Relaxed structures from a DFT study of Re on Mo's site beside an adatom of H in free-standing monolayer 2H-MoTe2

They can include metastable forms and reference structures, such as a clean host or a free molecule. Learned potentials proposed many of the starting structures, and made any amorphous part.

A slab (HMo35ReTe72, charge -1, net moment 1 μB), relaxed in r2SCAN+rVV10:
109
Lattice="21.2375 0 0 -10.6187 18.3922 0 0 0 20" pbc="T T F"
Te 17.696 2.07 7.529
Te 8.81 17.327 7.542
Te 3.537 2.044 7.607
Te 7.069 2.034 7.61
Te 10.615 2.039 7.59
Te 14.155 2.043 7.568
Te -1.75 5.096 7.593
Te 1.769 5.141 7.569
Te 5.295 5.119 7.613
Te 8.84 5.107 7.595
Te 12.387 5.112 7.587
Te 15.937 5.112 7.598
Te -3.537 8.176 7.596
Te -0.001 8.176 7.621
Te 3.539 8.19 7.605
Te 7.074 8.179 7.606
Te 10.616 8.178 7.604
Te 14.158 8.178 7.591
Te -5.317 11.246 7.608
Te -1.772 11.242 7.598
Te 1.769 11.246 7.606
Te 5.309 11.25 7.618
Te 8.841 11.238 7.599
Te 12.384 11.252 7.611
Te -7.098 14.322 7.605
Te -3.549 14.305 7.615
Te 0 14.3 7.601
Te 3.544 14.302 7.596
Te 7.093 14.302 7.638
Te 10.592 14.321 7.647
Te -5.289 17.35 7.569
Te -1.767 17.364 7.593
Te 1.762 17.36 7.579
Te 5.304 17.363 7.583
Te 0.027 1.948 7.742
Te -8.907 17.415 7.732
Mo 17.734 0.047 9.292
Mo 3.66 0.003 9.402
Mo 14.14 0.005 9.362
Mo 15.933 3.04 9.365
Mo 5.305 3.073 9.397
Mo 8.852 3.063 9.386
Mo 12.394 3.064 9.373
Mo 19.401 3.07 9.389
Mo 1.835 3.179 9.41
Mo -3.517 6.134 9.386
Mo 0.011 6.116 9.401
Mo 7.08 6.136 9.395
Mo 10.616 6.124 9.386
Mo 14.155 6.134 9.382
Mo 3.515 6.157 9.402
Mo -1.782 9.207 9.397
Mo 1.776 9.211 9.403
Mo 5.307 9.201 9.403
Mo 8.844 9.201 9.399
Mo 12.395 9.195 9.392
Mo 15.925 9.191 9.392
Mo 7.09 12.247 9.415
Mo 10.597 12.243 9.403
Mo -7.08 12.28 9.403
Mo -3.537 12.254 9.397
Mo -0.005 12.259 9.398
Mo 3.531 12.274 9.404
Mo -5.324 15.338 9.404
Mo -1.763 15.329 9.393
Mo 1.775 15.327 9.388
Mo 5.305 15.309 9.398
Mo 12.387 15.295 9.431
Mo -3.539 18.359 9.394
Mo 0.005 18.384 9.383
Mo 8.833 15.385 9.464
Re 10.389 18.213 9.474
Te 0.014 1.989 11.101
Te -8.862 17.411 11.136
Te 5.349 17.406 11.121
Te 3.55 2.045 11.2
Te 7.08 2.036 11.174
Te 10.626 2.041 11.171
Te 14.161 2.038 11.163
Te 17.69 2.012 11.187
Te -1.769 5.09 11.192
Te 5.302 5.118 11.183
Te 8.849 5.103 11.183
Te 12.392 5.101 11.174
Te 15.936 5.091 11.157
Te 1.769 5.151 11.241
Te -3.543 8.168 11.186
Te -0.007 8.177 11.181
Te 3.539 8.189 11.2
Te 7.078 8.173 11.192
Te 10.622 8.167 11.18
Te 14.16 8.166 11.185
Te -5.312 11.236 11.186
Te -1.772 11.241 11.197
Te 1.764 11.248 11.198
Te 5.3 11.242 11.198
Te 8.848 11.226 11.213
Te 12.389 11.237 11.188
Te -7.075 14.309 11.22
Te -3.539 14.304 11.181
Te 0.004 14.309 11.184
Te 3.534 14.317 11.198
Te 7.055 14.292 11.21
Te 10.618 14.279 11.216
Te -5.276 17.354 11.233
Te -1.756 17.369 11.186
Te 1.782 17.374 11.177
Te 8.874 17.291 11.449
H 10.197 16.597 12.471

A slab (HMo35ReTe72, charge -1, net moment 3 μB), relaxed in r2SCAN+rVV10:
109
Lattice="21.2375 0 0 -10.6187 18.3922 0 0 0 20" pbc="T T F"
Te 1.744 5.171 8.123
Te -5.222 17.321 8.097
Te 7.068 2.035 8.178
Te 17.729 2.027 8.248
Te 10.625 2.051 8.162
Te 14.173 2.05 8.183
Te 5.281 5.106 8.189
Te 8.839 5.108 8.178
Te 12.396 5.114 8.18
Te 15.952 5.11 8.21
Te -1.759 5.152 8.167
Te -3.545 8.191 8.186
Te -0.007 8.188 8.203
Te 3.537 8.18 8.181
Te 7.08 8.174 8.176
Te 10.62 8.178 8.186
Te 14.157 8.181 8.186
Te -5.313 11.248 8.184
Te -1.767 11.245 8.169
Te 1.767 11.242 8.167
Te 5.305 11.232 8.177
Te 8.856 11.243 8.202
Te 12.385 11.258 8.216
Te -7.081 14.324 8.219
Te -3.528 14.292 8.186
Te 0.007 14.298 8.16
Te 3.532 14.293 8.174
Te 7.068 14.284 8.216
Te 10.619 14.321 8.247
Te -1.744 17.366 8.164
Te 1.773 17.368 8.164
Te 5.284 17.353 8.189
Te 3.485 2.025 8.263
Te 8.806 17.321 8.275
Te -8.848 17.42 8.373
Te -0.011 1.913 8.466
Mo 10.634 0.006 9.955
Mo 5.325 3.072 9.98
Mo 8.854 3.054 9.961
Mo 12.388 3.065 9.967
Mo 15.921 3.059 9.997
Mo -1.833 3.228 10.039
Mo 1.79 3.299 10.023
Mo 0.006 6.144 10
Mo 3.498 6.147 9.981
Mo 7.066 6.136 9.969
Mo 10.617 6.128 9.97
Mo 14.161 6.14 9.979
Mo -3.511 6.168 9.993
Mo -5.315 9.209 9.981
Mo -1.782 9.226 9.978
Mo 1.776 9.22 9.974
Mo 5.311 9.195 9.971
Mo 8.846 9.189 9.981
Mo 12.389 9.194 9.986
Mo -3.527 12.249 9.975
Mo 7.06 12.23 9.989
Mo -7.056 12.267 9.997
Mo 0.003 12.265 9.965
Mo 3.529 12.254 9.97
Mo 10.608 12.265 10.016
Mo -5.267 15.345 9.988
Mo -1.743 15.321 9.961
Mo 1.763 15.32 9.962
Mo 5.27 15.309 9.99
Mo -6.812 18.301 10.001
Mo 7.003 18.332 10.03
Mo -3.519 18.359 9.963
Mo 3.52 18.389 9.972
Mo -8.825 15.292 10.052
Mo 8.801 15.275 10.052
Re 10.492 18.129 10.204
Te 3.527 2.038 11.747
Te 0.003 2.059 11.707
Te 7.087 2.032 11.754
Te 10.619 2.044 11.757
Te 14.145 2.045 11.772
Te 17.688 2.04 11.798
Te 5.294 5.111 11.762
Te 8.839 5.1 11.753
Te 12.388 5.107 11.763
Te 15.937 5.121 11.769
Te -3.544 8.206 11.78
Te -0.002 8.212 11.764
Te 3.54 8.19 11.768
Te 7.073 8.165 11.769
Te 10.616 8.164 11.771
Te 14.16 8.176 11.776
Te -5.293 11.24 11.782
Te 1.763 11.248 11.77
Te 5.286 11.219 11.774
Te 8.837 11.218 11.788
Te 12.399 11.236 11.783
Te -1.759 11.254 11.776
Te 7.008 14.236 11.803
Te -7.024 14.291 11.806
Te -3.502 14.292 11.761
Te 0.006 14.302 11.763
Te 3.504 14.285 11.772
Te 10.618 14.289 11.834
Te 5.21 17.34 11.803
Te -8.637 17.371 11.781
Te -1.734 17.368 11.751
Te 1.752 17.365 11.758
Te -1.77 5.201 11.855
Te 1.766 5.212 11.879
Te 8.568 17.223 11.903
Te -5.167 17.324 11.866
H 10.507 18.004 11.853

A slab (HMo35ReTe72, charge -1, net moment 1 μB), relaxed in HSE06:
109
Lattice="21.0747 0 0 -10.5374 18.2512 0 0 0 20" pbc="T T F"
Te 3.511 2.052 7.521
Te -1.76 5.128 7.544
Te -8.724 17.194 7.519
Te 5.226 17.203 7.535
Te 7.026 2.023 7.561
Te 10.537 2.02 7.577
Te 14.056 2.011 7.601
Te 17.568 2.027 7.625
Te 1.731 5.058 7.593
Te 5.256 5.074 7.588
Te 8.78 5.071 7.578
Te 12.3 5.063 7.59
Te 15.817 5.078 7.604
Te -3.517 8.13 7.599
Te 0 8.118 7.612
Te 3.509 8.114 7.59
Te 7.025 8.115 7.583
Te 10.537 8.112 7.596
Te 14.049 8.113 7.599
Te 12.3 11.145 7.59
Te -5.272 11.159 7.608
Te -1.759 11.158 7.597
Te 1.756 11.154 7.588
Te 5.276 11.158 7.598
Te 8.788 11.171 7.615
Te -7.05 14.187 7.644
Te -3.517 14.184 7.586
Te -0.003 14.185 7.589
Te 3.519 14.189 7.609
Te 7.042 14.215 7.596
Te 10.566 14.215 7.642
Te -5.245 17.214 7.56
Te -1.746 17.22 7.566
Te 1.746 17.226 7.582
Te -0.042 1.941 7.743
Te 8.864 17.299 7.768
Mo 3.503 0.025 9.268
Mo 5.264 3.019 9.347
Mo -3.49 18.246 9.343
Mo 1.802 3.044 9.38
Mo 8.775 3.038 9.356
Mo 12.285 3.03 9.37
Mo 15.792 3.054 9.383
Mo -1.806 3.213 9.4
Mo -3.493 6.112 9.388
Mo -0.022 6.081 9.388
Mo 3.491 6.088 9.372
Mo 7.024 6.085 9.366
Mo 10.537 6.075 9.371
Mo 14.049 6.088 9.381
Mo -5.273 9.131 9.388
Mo -1.764 9.142 9.388
Mo 1.767 9.138 9.382
Mo 5.274 9.121 9.377
Mo 8.774 9.12 9.379
Mo 12.292 9.127 9.386
Mo 14.036 12.138 9.402
Mo -3.508 12.175 9.389
Mo 0.002 12.163 9.381
Mo 3.508 12.152 9.382
Mo 7.016 12.192 9.39
Mo 10.575 12.153 9.395
Mo -5.264 15.181 9.384
Mo -1.763 15.203 9.37
Mo 1.742 15.207 9.375
Mo 5.28 15.222 9.388
Mo 8.784 15.157 9.418
Mo -0.01 18.241 9.364
Mo 3.504 18.208 9.377
Mo 6.852 18.213 9.389
Mo -8.77 15.275 9.458
Re -10.222 18.099 9.476
Te -0.029 1.995 11.094
Te 7.02 2.016 11.135
Te 10.524 2.021 11.149
Te 5.258 5.048 11.135
Te 8.774 5.058 11.15
Te -5.291 17.261 11.102
Te 8.803 17.301 11.078
Te 3.52 1.99 11.155
Te 14.043 2.011 11.151
Te 17.553 2.028 11.158
Te -1.762 5.141 11.241
Te 1.751 5.055 11.169
Te 12.291 5.057 11.158
Te 15.81 5.077 11.163
Te -3.517 8.13 11.177
Te 0.006 8.121 11.161
Te 3.515 8.106 11.164
Te 7.022 8.101 11.164
Te 10.531 8.099 11.161
Te 14.047 8.106 11.171
Te 5.269 11.148 11.167
Te 12.296 11.13 11.199
Te -5.261 11.15 11.179
Te -1.753 11.162 11.176
Te 1.756 11.154 11.176
Te 8.78 11.152 11.16
Te -7.001 14.172 11.183
Te -3.506 14.2 11.177
Te -0.007 14.195 11.162
Te 3.507 14.19 11.153
Te 7.015 14.201 11.202
Te 10.533 14.163 11.2
Te -1.767 17.235 11.152
Te 1.733 17.231 11.161
Te 5.209 17.207 11.233
Te -8.794 17.147 11.48
H 10.982 16.528 12.481

A slab (HMo35ReTe72, charge -1, net moment 3 μB), relaxed in HSE06:
109
Lattice="21.0747 0 0 -10.5374 18.2512 0 0 0 20" pbc="T T F"
Te 1.729 5.141 8.12
Te -5.176 17.184 8.096
Te 7.019 2.018 8.181
Te 10.549 2.034 8.165
Te 14.07 2.032 8.186
Te -1.744 5.128 8.161
Te 5.243 5.071 8.192
Te 8.775 5.068 8.183
Te 12.307 5.073 8.188
Te 15.835 5.067 8.22
Te -3.52 8.133 8.193
Te -0.007 8.131 8.207
Te 3.51 8.119 8.183
Te 7.029 8.11 8.178
Te 10.543 8.112 8.191
Te 14.05 8.116 8.191
Te 5.262 11.141 8.179
Te -5.274 11.161 8.19
Te -1.756 11.16 8.172
Te 1.752 11.157 8.169
Te 8.789 11.152 8.206
Te 12.292 11.169 8.223
Te -7.03 14.214 8.225
Te -3.502 14.182 8.192
Te 0.006 14.188 8.163
Te 3.503 14.18 8.176
Te 7.007 14.164 8.219
Te -1.727 17.232 8.166
Te 1.762 17.233 8.169
Te 5.241 17.214 8.192
Te 3.463 2.014 8.269
Te 17.605 2.005 8.27
Te 10.536 14.206 8.256
Te 8.733 17.17 8.274
Te -8.784 17.287 8.386
Te -0.013 1.892 8.481
Mo 10.554 0.005 9.951
Mo 8.791 3.028 9.957
Mo 12.299 3.036 9.965
Mo 15.798 3.03 9.998
Mo 5.293 3.054 9.974
Mo -1.808 3.239 10.038
Mo 1.78 3.291 10.018
Mo -3.48 6.127 9.993
Mo 0.005 6.106 9.997
Mo 3.472 6.104 9.976
Mo 7.013 6.091 9.965
Mo 10.539 6.079 9.968
Mo 14.057 6.093 9.979
Mo -5.277 9.139 9.98
Mo 5.271 9.121 9.966
Mo 8.781 9.115 9.978
Mo 12.297 9.12 9.984
Mo -1.77 9.16 9.976
Mo 1.764 9.153 9.969
Mo 7.002 12.127 9.985
Mo -7.002 12.173 9.996
Mo -3.501 12.155 9.973
Mo 0.001 12.171 9.962
Mo 3.5 12.158 9.965
Mo 10.526 12.164 10.014
Mo -5.229 15.225 9.985
Mo -1.729 15.204 9.957
Mo 1.75 15.2 9.958
Mo 5.224 15.184 9.986
Mo -6.747 18.16 9.996
Mo -3.486 18.216 9.958
Mo 3.495 18.247 9.97
Mo 6.954 18.161 10.03
Mo 8.722 15.147 10.05
Mo -8.757 15.172 10.053
Re 10.387 17.968 10.208
Te 0.008 2.041 11.691
Te 3.505 2.027 11.73
Te 7.037 2.015 11.742
Te 10.542 2.026 11.747
Te 5.255 5.075 11.75
Te 8.773 5.059 11.741
Te -1.717 17.234 11.741
Te 1.739 17.23 11.747
Te 14.039 2.025 11.767
Te 17.566 2.016 11.778
Te 12.296 5.065 11.752
Te 15.821 5.079 11.759
Te -3.518 8.149 11.772
Te 3.514 8.129 11.757
Te 7.02 8.102 11.758
Te 10.537 8.098 11.762
Te 14.052 8.111 11.77
Te -0.001 8.155 11.754
Te 5.241 11.127 11.763
Te 8.768 11.127 11.778
Te 12.305 11.146 11.773
Te -5.253 11.155 11.774
Te -1.746 11.17 11.767
Te 1.749 11.163 11.76
Te 6.943 14.112 11.793
Te -6.971 14.181 11.799
Te -3.476 14.183 11.75
Te 0.005 14.192 11.752
Te 3.474 14.172 11.762
Te 10.532 14.171 11.824
Te -8.572 17.244 11.764
Te 5.163 17.2 11.796
Te -1.752 5.179 11.858
Te 1.753 5.18 11.873
Te 8.486 17.064 11.904
Te -5.123 17.191 11.858
H 10.392 17.854 11.859

A slab (HMo35ReTe72, charge -1, net moment 1 μB), relaxed in HSE06:
109
Lattice="21.0747 0 0 -10.5374 18.2512 0 0 0 20" pbc="T T F"
Te 1.727 5.14 8.124
Te -5.174 17.182 8.097
Te 7.02 2.016 8.184
Te 10.549 2.034 8.167
Te 14.069 2.031 8.188
Te -1.745 5.129 8.162
Te 5.242 5.07 8.194
Te 8.775 5.068 8.185
Te 12.306 5.073 8.191
Te 15.835 5.066 8.223
Te -3.522 8.132 8.196
Te -0.009 8.13 8.21
Te 3.509 8.117 8.185
Te 7.029 8.11 8.182
Te 10.542 8.113 8.194
Te 14.049 8.115 8.193
Te 5.261 11.139 8.183
Te -5.276 11.161 8.194
Te -1.757 11.159 8.174
Te 1.751 11.155 8.173
Te 8.789 11.152 8.211
Te 12.291 11.169 8.227
Te -7.031 14.213 8.226
Te -3.503 14.18 8.195
Te 0.006 14.186 8.166
Te 3.503 14.179 8.179
Te 7.005 14.161 8.222
Te -1.726 17.23 8.167
Te 1.761 17.231 8.171
Te 5.239 17.211 8.194
Te 3.463 2.013 8.269
Te 17.604 2.002 8.274
Te 10.536 14.206 8.263
Te 8.733 17.169 8.283
Te -8.784 17.289 8.391
Te -0.016 1.892 8.488
Mo 10.554 0.004 9.953
Mo 8.792 3.028 9.958
Mo 12.299 3.035 9.967
Mo 15.796 3.029 10.001
Mo 5.292 3.053 9.975
Mo -1.812 3.244 10.043
Mo 1.783 3.289 10.021
Mo -3.48 6.125 9.995
Mo 0.002 6.104 9.999
Mo 3.472 6.102 9.979
Mo 7.013 6.089 9.967
Mo 10.538 6.079 9.971
Mo 14.057 6.093 9.982
Mo 5.27 9.119 9.97
Mo 8.78 9.115 9.982
Mo 12.297 9.119 9.988
Mo 15.795 9.138 9.983
Mo -1.771 9.16 9.979
Mo 1.764 9.151 9.972
Mo 7.001 12.126 9.99
Mo -7.003 12.174 10
Mo -3.501 12.153 9.976
Mo 0 12.17 9.964
Mo 3.499 12.157 9.969
Mo 10.526 12.163 10.019
Mo -5.231 15.223 9.988
Mo -1.728 15.203 9.959
Mo 1.749 15.198 9.96
Mo 5.223 15.183 9.99
Mo -6.742 18.16 9.997
Mo -3.484 18.213 9.96
Mo 3.494 18.246 9.972
Mo 6.952 18.156 10.033
Mo 8.717 15.146 10.055
Mo -8.752 15.172 10.057
Re 10.386 17.967 10.216
Te 0.005 2.044 11.695
Te 3.505 2.024 11.734
Te 7.037 2.013 11.742
Te 10.541 2.025 11.749
Te 8.773 5.058 11.744
Te -1.716 17.232 11.743
Te 1.738 17.229 11.749
Te 14.038 2.023 11.77
Te 17.564 2.014 11.781
Te 5.254 5.073 11.751
Te 12.296 5.064 11.754
Te 15.82 5.077 11.762
Te -3.519 8.148 11.774
Te 3.513 8.127 11.76
Te 7.019 8.1 11.762
Te 10.536 8.097 11.765
Te 14.051 8.11 11.774
Te -0.002 8.154 11.756
Te 5.24 11.125 11.766
Te 8.767 11.126 11.783
Te 12.305 11.146 11.778
Te -5.254 11.154 11.777
Te -1.747 11.169 11.771
Te 1.747 11.161 11.763
Te 6.94 14.109 11.799
Te -6.97 14.181 11.805
Te -3.476 14.182 11.752
Te 0.004 14.191 11.755
Te 3.473 14.17 11.765
Te 10.533 14.172 11.827
Te -8.57 17.249 11.765
Te 5.16 17.198 11.799
Te -1.753 5.181 11.863
Te 1.751 5.179 11.875
Te 8.484 17.066 11.903
Te -5.121 17.19 11.86
H 10.39 17.851 11.866

A slab (HMo35ReTe72, charge -2), relaxed in r2SCAN+rVV10:
109
Lattice="21.2375 0 0 -10.6187 18.3922 0 0 0 20" pbc="T T F"
Te 3.549 2.068 7.518
Te -1.758 5.144 7.548
Te -8.791 17.326 7.51
Te 5.263 17.336 7.544
Te 7.088 2.041 7.56
Te 10.626 2.037 7.589
Te 14.171 2.025 7.608
Te 17.712 2.034 7.621
Te 1.755 5.089 7.587
Te 5.305 5.11 7.599
Te 8.855 5.113 7.585
Te 12.405 5.106 7.595
Te 15.955 5.112 7.616
Te -3.531 8.187 7.602
Te 0.007 8.169 7.621
Te 3.542 8.174 7.592
Te 7.085 8.182 7.592
Te 10.627 8.183 7.606
Te 14.171 8.179 7.603
Te -5.298 11.246 7.609
Te -1.763 11.24 7.602
Te 1.773 11.236 7.595
Te 5.32 11.247 7.608
Te 12.401 11.249 7.604
Te 8.855 11.262 7.606
Te -7.086 14.302 7.638
Te -3.538 14.296 7.59
Te 0 14.292 7.596
Te 3.547 14.297 7.614
Te 7.104 14.331 7.615
Te -5.297 17.36 7.577
Te -1.762 17.354 7.573
Te 1.759 17.356 7.591
Te 10.655 14.339 7.653
Te 8.885 17.429 7.735
Te -0.02 1.903 7.776
Mo 3.511 0.044 9.276
Mo 7.103 0.004 9.356
Mo 5.312 3.032 9.359
Mo 1.86 3.068 9.383
Mo 8.846 3.064 9.37
Mo 12.391 3.06 9.383
Mo 15.93 3.064 9.394
Mo -1.822 3.21 9.405
Mo -0.008 6.106 9.396
Mo 3.517 6.133 9.382
Mo 7.089 6.135 9.379
Mo 10.627 6.123 9.384
Mo 14.166 6.137 9.392
Mo -3.492 6.155 9.398
Mo -5.297 9.202 9.399
Mo -1.77 9.208 9.399
Mo 1.788 9.204 9.394
Mo 5.314 9.189 9.389
Mo 8.846 9.206 9.391
Mo 12.403 9.203 9.395
Mo -7.065 12.243 9.411
Mo 3.534 12.246 9.395
Mo 10.633 12.248 9.4
Mo -3.523 12.267 9.4
Mo 0.007 12.253 9.394
Mo 7.083 12.276 9.402
Mo -5.292 15.308 9.391
Mo -1.771 15.321 9.383
Mo 1.757 15.319 9.389
Mo 5.307 15.346 9.402
Mo 8.854 15.317 9.433
Mo 3.531 18.347 9.39
Mo -0.011 18.378 9.379
Mo 6.901 18.36 9.401
Mo -8.803 15.421 9.465
Re -10.369 18.121 9.47
Te -0.005 1.945 11.06
Te 5.303 5.085 11.149
Te -5.35 17.404 11.11
Te 8.84 17.432 11.124
Te 3.553 2 11.181
Te 7.08 2.034 11.159
Te 10.614 2.038 11.165
Te 14.16 2.027 11.17
Te 17.703 2.038 11.182
Te 1.773 5.08 11.188
Te 8.851 5.101 11.17
Te 12.397 5.101 11.178
Te 15.949 5.111 11.173
Te -3.531 8.185 11.195
Te 0.013 8.169 11.174
Te 3.546 8.163 11.184
Te 7.083 8.168 11.18
Te 10.622 8.172 11.173
Te 14.168 8.173 11.187
Te -5.288 11.238 11.198
Te -1.759 11.243 11.195
Te 1.772 11.235 11.195
Te 5.314 11.236 11.183
Te 8.852 11.247 11.191
Te 12.394 11.237 11.2
Te -7.044 14.293 11.203
Te -3.53 14.313 11.192
Te -0.006 14.301 11.182
Te 3.535 14.297 11.177
Te 7.079 14.317 11.211
Te 10.636 14.298 11.21
Te -1.785 17.368 11.173
Te 1.747 17.362 11.181
Te -1.758 5.153 11.253
Te 5.249 17.341 11.252
Te -8.851 17.296 11.49
H 11.063 16.565 12.49

A slab (HMo35ReTe72, charge -2), relaxed in r2SCAN+rVV10:
109
Lattice="21.2375 0 0 -10.6187 18.3922 0 0 0 20" pbc="T T F"
Te 8.784 17.327 7.514
Te 7.084 2.031 7.623
Te 10.62 2.038 7.594
Te 14.157 2.037 7.569
Te 17.703 2.034 7.561
Te 3.572 2.064 7.587
Te -1.749 5.066 7.601
Te 1.774 5.128 7.578
Te 5.302 5.13 7.621
Te 8.847 5.114 7.597
Te 12.393 5.113 7.598
Te 15.942 5.104 7.6
Te -3.538 8.163 7.608
Te -0.004 8.156 7.63
Te 3.534 8.189 7.606
Te 7.075 8.19 7.616
Te 10.62 8.188 7.611
Te 14.16 8.181 7.599
Te -5.321 11.247 7.614
Te -1.779 11.231 7.604
Te 1.758 11.235 7.612
Te 5.297 11.249 7.608
Te 8.84 11.26 7.608
Te 12.385 11.266 7.619
Te -7.112 14.338 7.614
Te -3.56 14.305 7.63
Te -0.01 14.289 7.599
Te 3.529 14.29 7.594
Te 10.593 14.343 7.641
Te 5.265 17.348 7.553
Te -5.284 17.357 7.562
Te -1.763 17.357 7.593
Te 1.756 17.352 7.588
Te 7.088 14.313 7.659
Te 0.064 1.924 7.766
Te -8.901 17.46 7.774
Mo 7.053 18.347 9.29
Mo 3.713 0.063 9.405
Mo 15.926 3.039 9.367
Mo 19.438 3.046 9.4
Mo 5.313 3.08 9.399
Mo 8.867 3.074 9.39
Mo 12.398 3.059 9.377
Mo 1.9 3.162 9.414
Mo -3.516 6.114 9.393
Mo 0.009 6.093 9.408
Mo 7.091 6.141 9.398
Mo 10.618 6.132 9.391
Mo 14.167 6.135 9.388
Mo 3.508 6.163 9.406
Mo -1.781 9.196 9.403
Mo 1.771 9.199 9.407
Mo 5.294 9.212 9.405
Mo 8.85 9.215 9.401
Mo 12.398 9.205 9.399
Mo 15.923 9.191 9.399
Mo -3.541 12.243 9.403
Mo 7.06 12.237 9.413
Mo -7.078 12.288 9.409
Mo -0.017 12.253 9.402
Mo 3.525 12.261 9.404
Mo 10.604 12.268 9.405
Mo -1.759 15.326 9.396
Mo 1.761 15.309 9.389
Mo 5.264 15.336 9.391
Mo 12.378 15.31 9.438
Mo -5.336 15.358 9.408
Mo -3.53 18.34 9.396
Mo 0.001 18.381 9.385
Mo 3.525 18.388 9.366
Mo 8.849 15.431 9.469
Re 10.326 18.187 9.474
Te 0.055 1.961 11.09
Te -8.858 17.465 11.099
Te 7.094 2.033 11.166
Te 10.631 2.039 11.174
Te 14.164 2.031 11.167
Te 17.69 1.969 11.156
Te 3.585 2.066 11.227
Te -1.766 5.063 11.201
Te 1.777 5.137 11.242
Te 5.308 5.127 11.181
Te 8.855 5.109 11.189
Te 12.397 5.102 11.173
Te 15.94 5.079 11.167
Te -3.543 8.155 11.189
Te -0.008 8.158 11.184
Te 3.536 8.189 11.205
Te 7.078 8.185 11.187
Te 10.623 8.179 11.183
Te 14.16 8.168 11.191
Te -5.316 11.238 11.194
Te -1.777 11.231 11.202
Te 1.755 11.24 11.198
Te 5.289 11.243 11.208
Te 8.845 11.25 11.206
Te 12.387 11.253 11.193
Te -7.086 14.326 11.224
Te -3.548 14.306 11.175
Te -0.003 14.299 11.191
Te 3.525 14.308 11.195
Te 7.048 14.307 11.182
Te 10.614 14.307 11.233
Te -5.27 17.363 11.245
Te -1.752 17.362 11.192
Te 1.777 17.363 11.172
Te 5.318 17.384 11.156
Te 8.844 17.297 11.487
H 10.202 16.596 12.486

A slab (HMo35ReTe72, charge -2, net moment 2 μB), relaxed in r2SCAN+rVV10:
109
Lattice="21.2375 0 0 -10.6187 18.3922 0 0 0 20" pbc="T T F"
Te 1.782 5.207 8.114
Te 3.538 8.204 8.139
Te 5.276 11.223 8.146
Te 6.962 14.235 8.09
Te 3.562 2.033 8.226
Te 7.096 2.021 8.21
Te 10.646 2.04 8.199
Te 14.203 2.03 8.237
Te -1.759 5.105 8.222
Te 5.319 5.114 8.181
Te 8.873 5.101 8.179
Te 12.42 5.101 8.205
Te 15.962 5.081 8.237
Te -3.542 8.173 8.197
Te -0.017 8.192 8.189
Te 7.097 8.177 8.151
Te 10.645 8.185 8.187
Te 14.175 8.168 8.198
Te -5.313 11.248 8.213
Te -1.787 11.248 8.18
Te 1.737 11.248 8.151
Te 8.855 11.261 8.18
Te 12.409 11.272 8.211
Te -7.042 14.328 8.172
Te -3.551 14.317 8.231
Te -0.022 14.305 8.179
Te 3.496 14.299 8.183
Te 5.295 17.349 8.221
Te -5.303 17.351 8.195
Te -1.766 17.368 8.201
Te 1.763 17.368 8.192
Te 17.757 2.002 8.293
Te 10.639 14.37 8.28
Te 0.063 2.082 8.36
Te 8.816 17.292 8.353
Te -9.027 17.506 8.555
Mo 3.533 6.194 9.948
Mo 5.309 9.191 9.937
Mo 15.964 3.047 10.043
Mo 5.343 3.083 9.984
Mo 8.875 3.064 9.982
Mo 12.41 3.059 10.002
Mo 1.917 3.31 9.994
Mo 7.101 6.146 9.954
Mo 10.635 6.133 9.976
Mo 14.178 6.131 10.003
Mo -3.518 6.156 10.012
Mo 0.03 6.159 9.987
Mo -5.303 9.194 9.995
Mo -1.782 9.219 9.982
Mo 1.775 9.224 9.952
Mo 8.847 9.203 9.956
Mo 12.415 9.205 9.986
Mo 3.502 12.237 9.952
Mo 7.016 12.244 9.951
Mo -7.052 12.304 10.012
Mo -3.53 12.253 9.997
Mo -0.013 12.26 9.972
Mo 10.618 12.251 9.991
Mo 8.613 15.094 9.998
Mo -5.317 15.334 10.033
Mo -1.753 15.329 9.996
Mo 1.734 15.32 9.98
Mo 5.273 15.266 9.986
Mo -3.527 18.353 10.008
Mo 0.006 18.387 9.992
Mo 3.514 18.357 10.009
Mo 3.705 0.012 10.067
Mo -1.734 3.144 10.074
Mo -8.687 15.233 10.071
Mo 7.004 18.312 10.072
Re 20.866 0.19 10.272
Te 5.322 5.148 11.74
Te 3.552 8.214 11.746
Te 7.083 8.183 11.742
Te 5.272 11.204 11.742
Te 8.824 11.239 11.748
Te -8.919 17.452 11.732
Te 7.1 2.045 11.771
Te 10.63 2.043 11.783
Te 14.168 2.022 11.801
Te 17.741 2.009 11.835
Te 3.592 2.097 11.807
Te 0.174 2.331 11.817
Te 8.855 5.119 11.76
Te 12.396 5.113 11.782
Te 15.95 5.112 11.803
Te -1.747 5.187 11.829
Te 1.826 5.263 11.832
Te -3.532 8.199 11.795
Te 0.01 8.215 11.756
Te 10.62 8.189 11.755
Te 14.165 8.179 11.79
Te -5.3 11.236 11.79
Te -1.764 11.245 11.786
Te 1.755 11.238 11.762
Te 12.391 11.254 11.78
Te -3.519 14.3 11.788
Te -0.007 14.288 11.785
Te 3.488 14.266 11.76
Te 10.601 14.317 11.767
Te 8.646 17.074 11.829
Te 1.745 17.348 11.794
Te 5.227 17.3 11.826
Te -1.75 17.365 11.795
H 20.613 0.327 11.89
Te 6.931 14.167 11.857
Te -7.009 14.281 11.91
Te -5.247 17.35 11.881
